Relaxed surfaces of Hf3O (R-3c)

Miller indices refer to the conventional cell with roughly a = 5.5 Å, c = 15.4 Å. A slab's termination, or an adsorbate's site, needn't be the most stable one. Unless it was free, the lattice is the bulk crystal's, which may come from another functional.

A (11-23) slab (60 Hf and 20 O atoms), relaxed in r2SCAN:
80
Lattice="9.6512 0 0 -3.2171 11.6186 0 0 0 27.2238" pbc="T T F"
O 6.433 4.983 7.747
O 0.054 2.658 8.513
Hf 6.544 6.871 8.506
O -1.569 8.504 8.535
Hf 1.627 1.118 8.62
Hf 4.864 1.077 8.606
Hf 8.081 1.065 8.648
Hf 3.226 6.936 8.645
Hf 0.01 6.939 8.653
Hf 8.053 4.223 8.811
Hf 4.876 4.298 8.929
Hf 3.215 10.112 8.948
Hf 1.547 4.247 8.984
Hf -0.054 10.072 8.997
Hf 6.486 10.1 9.027
O 3.211 0.439 9.947
O 1.577 6.221 9.958
Hf -0.018 2.427 10.938
Hf 6.452 2.453 10.907
Hf 3.255 2.441 10.95
Hf 4.809 8.231 10.95
Hf -1.615 8.261 10.955
Hf 1.628 8.253 10.957
O 4.817 4.017 11.153
O 3.227 9.82 11.165
Hf 1.614 11.383 11.349
Hf 0 5.556 11.385
Hf 3.193 5.556 11.352
Hf 6.413 5.593 11.386
Hf -1.567 11.403 11.389
Hf 4.799 11.395 11.398
O 8.041 1.778 12.408
O 6.428 7.579 12.389
Hf 1.607 3.795 13.435
Hf 4.808 3.772 13.382
Hf 8.063 3.772 13.395
Hf -0.002 9.605 13.435
Hf 3.203 9.577 13.392
Hf 6.456 9.583 13.378
O 0 5.345 13.612
O -1.609 11.154 13.612
Hf 0.002 1.084 13.789
Hf 3.195 1.106 13.845
Hf 6.449 1.112 13.831
Hf -1.607 6.895 13.789
Hf 1.588 6.918 13.829
Hf 4.843 6.917 13.842
O 3.223 3.11 14.835
O 1.61 8.911 14.816
Hf 0 5.133 15.839
Hf 3.238 5.096 15.838
Hf -1.65 10.905 15.835
Hf 1.635 10.913 15.826
Hf 6.459 5.134 15.872
Hf 4.82 10.925 15.875
O 6.425 0.87 16.058
O 4.834 6.672 16.071
Hf 1.615 2.429 16.269
Hf 8.023 2.436 16.267
Hf 4.842 2.458 16.274
Hf 3.199 8.236 16.317
Hf 6.397 8.248 16.273
Hf 0.018 8.262 16.286
O 8.074 4.468 17.266
O 6.441 10.25 17.277
Hf 0.054 0.617 18.227
Hf 3.165 0.59 18.197
Hf -1.547 6.443 18.239
Hf 6.437 0.577 18.276
Hf 4.775 6.392 18.295
Hf 1.599 6.466 18.413
Hf -0.01 3.751 18.57
Hf 6.425 3.753 18.579
Hf -1.627 9.572 18.604
Hf 1.57 9.625 18.576
Hf 4.787 9.612 18.618
O 1.569 2.185 18.689
Hf 3.107 3.819 18.717
O -0.054 8.032 18.711
O 3.218 5.706 19.477

A (20-25) slab (72 Hf and 24 O atoms), relaxed in r2SCAN:
96
Lattice="11.1443 0 0 -2.7861 12.9857 0 0 0 26.366" pbc="T T F"
O 0.483 6.145 7.515
Hf 1.948 11.046 7.979
Hf 7.494 11.03 7.985
Hf 0.898 8.057 8.139
Hf 6.671 8.002 8.175
Hf 7.296 4.971 8.418
Hf 1.889 5.063 8.401
O 5.624 9.887 8.383
O 0.033 9.985 8.407
Hf 0.921 2.016 8.787
Hf 6.457 1.991 8.82
Hf -0.839 11.932 9.04
Hf 4.739 11.903 9.052
Hf -0.963 5.952 9.206
Hf 3.733 9.016 9.196
Hf -1.841 9.038 9.267
O 2.718 1.01 9.366
O 8.283 0.988 9.355
Hf 4.737 6.05 9.593
Hf 9.152 2.974 9.845
Hf 3.621 2.953 9.913
Hf 4.617 0.105 10.148
Hf 10.178 0.104 10.138
O 2.833 4.984 10.332
O 8.357 4.995 10.307
Hf 6.519 9.92 10.54
Hf 0.959 9.989 10.55
Hf 1.914 7.002 10.84
Hf 7.508 6.978 10.852
Hf 0.922 4.018 11.105
Hf 6.532 3.979 11.185
O 2.832 8.981 11.291
O 8.421 8.966 11.318
Hf 1.809 0.969 11.459
Hf 7.397 0.974 11.478
Hf -1.922 11.02 11.739
Hf 3.656 11.018 11.731
Hf -0.875 7.981 12.073
Hf 4.655 8.003 12.1
O 2.728 12.983 12.232
O 8.299 12.983 12.223
Hf 9.334 5.004 12.293
Hf 3.742 4.992 12.376
Hf 4.642 2.026 12.69
Hf 10.205 2.026 12.671
Hf 0.909 11.985 13.028
Hf 6.476 11.987 13.021
O -0.002 4 13.153
O 5.574 3.987 13.213
Hf 1.877 8.988 13.338
Hf 7.455 8.986 13.345
Hf 0.931 5.961 13.676
Hf 6.512 5.961 13.695
Hf 1.831 2.995 13.99
Hf 7.383 2.983 14.073
O 0.058 7.99 14.134
O 5.632 7.99 14.143
Hf 6.447 0.006 14.293
Hf -1.869 12.97 14.266
Hf -0.87 9.955 14.635
Hf 4.709 9.953 14.627
Hf 3.763 7.019 14.907
Hf 9.319 7.013 14.888
O 5.509 12.007 15.048
O -0.046 11.992 15.075
Hf 10.185 4.008 15.181
Hf 4.65 3.969 15.261
Hf 3.659 0.985 15.526
Hf 9.208 1.009 15.514
Hf 1.827 10.984 15.816
Hf 7.411 11.053 15.826
O 2.739 3.003 16.034
O 8.359 2.993 16.059
Hf 0.956 7.882 16.218
Hf 6.539 7.883 16.228
Hf 1.951 5.034 16.453
Hf 7.564 5.013 16.521
Hf 0.835 1.937 16.773
O 2.854 6.977 17
O 8.434 6.999 17.011
Hf 4.627 11.935 17.099
Hf 6.536 2.035 17.16
Hf -0.947 11.957 17.17
Hf 3.626 9.041 17.326
Hf 9.191 9.07 17.314
Hf -0.885 5.996 17.546
Hf 4.652 5.972 17.579
Hf 9.42 3.016 17.948
Hf 3.684 2.925 17.965
O 2.753 10.988 17.959
O 8.306 11.086 17.982
Hf 1.888 12.916 18.227
Hf 7.259 12.971 18.191
Hf 0.838 9.927 18.387
Hf 6.436 9.943 18.381
O 5.089 1.842 18.851
